Relaxed structures: amorphous Hf77La18Si5 oxide

A learned potential made each cell by melting and quenching, and DFT then relaxed it at 0 K.

A cell of the glass, with its volume free (Hf27La6O65Si), relaxed in r2SCAN+rVV10:
99
Lattice="10.8829 0 0 0 10.8829 0 0 0 10.8829" pbc="T T T"
O 0.965 1.469 0.315
O 7.805 5.063 0.296
O 1.691 9.397 0.309
O 8.823 2.229 0.417
Hf 10.629 8.631 0.578
O 5.873 1.702 0.669
Hf 4.414 3.023 0.719
Hf 6.707 9.124 0.782
O 3.074 6.897 1.061
Hf 3.44 8.833 1.227
O 2.753 4.386 1.265
O 7.788 10.849 1.332
O 8.77 8.581 1.621
O 10.624 3.503 1.761
O 0.109 7.035 1.789
Hf 7.419 1.957 1.879
Hf 0.853 5.147 1.893
O 3.353 1.644 1.952
Hf 1.415 0.821 2.096
La 8.333 6.08 2.138
O 10.866 10.175 2.057
O 6.363 7.458 2.163
O 5.255 9.829 2.19
O 5.22 4.18 2.271
Hf 3.837 5.712 2.645
O 7.975 3.708 2.748
O 2.685 10.179 2.687
Hf 8.991 10.148 3.003
Hf 4.488 0.56 3.246
O 9 1.264 3.172
O 3.815 7.796 3.216
O 6.028 1.816 3.473
O 2.025 5.726 3.509
O 0.792 1.907 3.661
O 10.424 5.108 3.727
La 1.412 8.302 3.746
Hf 9.715 3.098 3.77
Hf 5.675 8.333 3.817
O 7.41 9.624 4.152
Hf 6.426 3.832 4.303
O 4.785 5.479 4.476
O 10.245 9.432 4.462
O 7.488 5.579 4.597
O 3.211 1.149 4.77
O 4.946 10.018 4.838
O 8.141 3.011 5.183
Hf 1.602 2.184 5.53
O 10.769 3.295 5.581
Hf 0.528 5.303 5.585
O 0.783 7.273 5.64
O 6.402 7.779 5.574
O 2.337 9.3 5.692
O 2.304 4.147 5.763
O 5.321 3.321 5.942
Hf 6.894 9.74 6.279
Hf 3.671 10.696 6.299
O 0.362 0.8 6.449
Hf 4.264 5.069 6.374
Hf 7.684 6.404 6.428
Hf 10.199 9.907 6.35
O 8.509 0.064 6.612
O 9.638 5.515 6.642
O 8.692 8.421 6.906
O 3.791 6.96 7.04
O 5.545 0.187 7.061
La 9.258 2.399 7.197
O 2.81 1.591 7.326
Hf 1.936 7.918 7.275
O 6.197 5.328 7.389
O 1.096 5.952 7.8
O 0.416 9.171 7.848
O 6.392 8.556 7.945
O 3.273 9.73 8.035
O 3.563 4.017 8.067
La 5.575 2.336 8.165
Si 2.69 2.725 8.54
O 8.211 6.366 8.504
O 7.571 1.734 8.734
Hf 10.201 5.709 8.767
Hf 4.58 8.284 8.814
O 1.189 3.063 8.891
O 9.487 3.907 9.044
Hf 8.354 8.414 9.052
O 10.167 1.316 9.193
O 2.551 7.725 9.235
La 1.266 0.016 9.26
Hf 6.65 5.6 9.708
O 4.892 6.552 9.696
O 3.498 2.076 9.796
La 2.741 5.596 9.832
O 10.044 7.391 9.91
O 7.239 9.974 9.855
O 9.75 9.84 10.046
Hf 8.494 0.65 10.116
O 5.362 4.014 10.107
O 7.194 7.542 10.472
Hf 10.59 3.014 10.552
O 0.43 5.035 10.635
O 4.789 9.13 10.673
